Relaxed structures from a DFT study of TiHNCl adsorbed on N/Ti-terminated TiN(100)

They can include metastable forms and reference structures, such as a clean host or a free molecule. Learned potentials proposed many of the starting structures, and made any amorphous part.

A slab (ClHN49Ti49), relaxed in rev-vdW-DF2 with the first 48 atoms held:
100
Lattice="10.7848 0 0 -4.148 9.9552 0 0 0 22.5" pbc="T T F"
N 0.01 0 6
Ti 2.084 0.415 6
N 4.158 0.83 6
Ti 6.232 1.244 6
N 8.306 1.659 6
Ti -0.405 2.074 6
N 1.669 2.489 6
Ti 3.743 2.904 6
N 5.817 3.318 6
Ti 7.891 3.733 6
N -0.82 4.148 6
Ti 1.254 4.563 6
N 3.328 4.978 6
Ti 5.402 5.392 6
N 7.476 5.807 6
Ti -1.234 6.222 6
N 0.84 6.637 6
Ti 2.914 7.052 6
N 4.988 7.466 6
Ti 7.062 7.881 6
N -1.649 8.296 6
Ti 0.425 8.711 6
N 2.499 9.126 6
Ti 4.573 9.54 6
Ti 0.01 0 8.115
N 2.084 0.415 8.115
Ti 4.158 0.83 8.115
N 6.232 1.244 8.115
Ti 8.306 1.659 8.115
N -0.405 2.074 8.115
Ti 1.669 2.489 8.115
N 3.743 2.904 8.115
Ti 5.817 3.318 8.115
N 7.891 3.733 8.115
Ti -0.82 4.148 8.115
N 1.254 4.563 8.115
Ti 3.328 4.978 8.115
N 5.402 5.392 8.115
Ti 7.476 5.807 8.115
N -1.234 6.222 8.115
Ti 0.84 6.637 8.115
N 2.914 7.052 8.115
Ti 4.988 7.466 8.115
N 7.062 7.881 8.115
Ti -1.649 8.296 8.115
N 0.425 8.711 8.115
Ti 2.499 9.126 8.115
N 4.573 9.54 8.115
N 0.009 0.005 10.243
Ti 2.083 0.444 10.229
N 4.157 0.827 10.239
Ti 6.223 1.239 10.21
N 8.307 1.659 10.241
Ti -0.387 2.109 10.228
Ti 3.713 2.902 10.217
N 5.819 3.317 10.237
Ti 7.923 3.744 10.209
N 3.318 4.977 10.244
Ti 5.397 5.394 10.214
N 7.481 5.809 10.239
Ti -1.204 6.195 10.226
Ti 2.891 7.05 10.225
N 4.986 7.467 10.234
Ti 7.066 7.875 10.208
N -1.649 8.295 10.244
Ti 0.429 8.692 10.229
N 2.498 9.127 10.24
Ti 4.572 9.536 10.213
N 1.667 2.494 10.258
N -0.82 4.149 10.273
Ti 1.23 4.555 10.332
N 0.839 6.631 10.252
Ti 4.174 0.822 12.231
Ti 8.297 1.64 12.229
Ti 5.821 3.304 12.219
Ti 3.411 4.997 12.233
Ti 7.458 5.823 12.227
Ti 4.991 7.481 12.224
Ti -1.666 8.31 12.229
Ti 2.511 9.137 12.235
Ti 6.634 9.942 12.23
N -0.423 2.039 12.335
Ti 1.7 2.419 12.342
N 3.766 2.907 12.334
N -1.269 6.256 12.309
N 2.086 0.396 12.368
N 6.233 1.245 12.377
N 7.854 3.724 12.35
N 5.407 5.395 12.382
Ti 0.844 6.715 12.354
N 2.938 7.063 12.361
N 7.061 7.884 12.374
N 0.425 8.724 12.388
N 4.574 9.542 12.378
Ti -0.926 4.13 12.521
N 1.262 4.562 12.466
H 1.017 6.454 14.302
N -0.69 4.267 14.393
Ti 0.996 4.591 14.417
Cl 2.018 2.528 14.986

A slab (ClHN49Ti49), relaxed in rev-vdW-DF2 with the first 48 atoms held:
100
Lattice="10.7848 0 0 -4.148 9.9552 0 0 0 22.5" pbc="T T F"
N 0.01 0 6
Ti 2.084 0.415 6
N 4.158 0.83 6
Ti 6.232 1.244 6
N 8.306 1.659 6
Ti -0.405 2.074 6
N 1.669 2.489 6
Ti 3.743 2.904 6
N 5.817 3.318 6
Ti 7.891 3.733 6
N -0.82 4.148 6
Ti 1.254 4.563 6
N 3.328 4.978 6
Ti 5.402 5.392 6
N 7.476 5.807 6
Ti -1.234 6.222 6
N 0.84 6.637 6
Ti 2.914 7.052 6
N 4.988 7.466 6
Ti 7.062 7.881 6
N -1.649 8.296 6
Ti 0.425 8.711 6
N 2.499 9.126 6
Ti 4.573 9.54 6
Ti 0.01 0 8.115
N 2.084 0.415 8.115
Ti 4.158 0.83 8.115
N 6.232 1.244 8.115
Ti 8.306 1.659 8.115
N -0.405 2.074 8.115
Ti 1.669 2.489 8.115
N 3.743 2.904 8.115
Ti 5.817 3.318 8.115
N 7.891 3.733 8.115
Ti -0.82 4.148 8.115
N 1.254 4.563 8.115
Ti 3.328 4.978 8.115
N 5.402 5.392 8.115
Ti 7.476 5.807 8.115
N -1.234 6.222 8.115
Ti 0.84 6.637 8.115
N 2.914 7.052 8.115
Ti 4.988 7.466 8.115
N 7.062 7.881 8.115
Ti -1.649 8.296 8.115
N 0.425 8.711 8.115
Ti 2.499 9.126 8.115
N 4.573 9.54 8.115
N 0.011 0.003 10.245
Ti 2.08 0.451 10.221
N 4.155 0.827 10.24
Ti 6.22 1.236 10.206
N 8.31 1.657 10.243
Ti -0.367 2.101 10.235
Ti 3.694 2.898 10.209
N 5.813 3.315 10.234
Ti 7.917 3.742 10.223
N -0.822 4.146 10.238
N 3.32 4.976 10.248
Ti 5.4 5.394 10.214
N 7.481 5.809 10.238
Ti -1.204 6.204 10.243
Ti 2.892 7.048 10.226
N 4.988 7.467 10.237
Ti 7.07 7.877 10.213
Ti 0.428 8.69 10.23
N 2.498 9.125 10.24
Ti 4.573 9.538 10.214
N 1.669 2.493 10.273
Ti 1.226 4.545 10.315
N 0.841 6.626 10.261
N -1.648 8.299 10.252
Ti 0.007 0.003 12.237
Ti 4.172 0.818 12.229
Ti 8.284 1.631 12.229
Ti 5.829 3.307 12.216
Ti 3.404 4.988 12.239
Ti 7.448 5.82 12.229
Ti 4.99 7.481 12.225
Ti -1.66 8.286 12.24
Ti 2.51 9.135 12.234
N -0.424 2.045 12.345
N 3.775 2.898 12.31
N 7.836 3.716 12.332
Ti -0.935 4.121 12.318
N 2.943 7.062 12.348
N 2.088 0.405 12.377
N 6.231 1.242 12.374
N 1.213 4.569 12.401
N 5.399 5.391 12.383
N -1.261 6.236 12.354
Ti 0.87 6.713 12.362
N 7.063 7.886 12.378
N 0.427 8.721 12.398
N 4.577 9.541 12.379
Ti 1.723 2.459 12.645
H 1.233 6.37 14.282
N 1.822 2.95 14.445
Ti 0.936 4.476 14.37
Cl -1.285 4.104 14.918
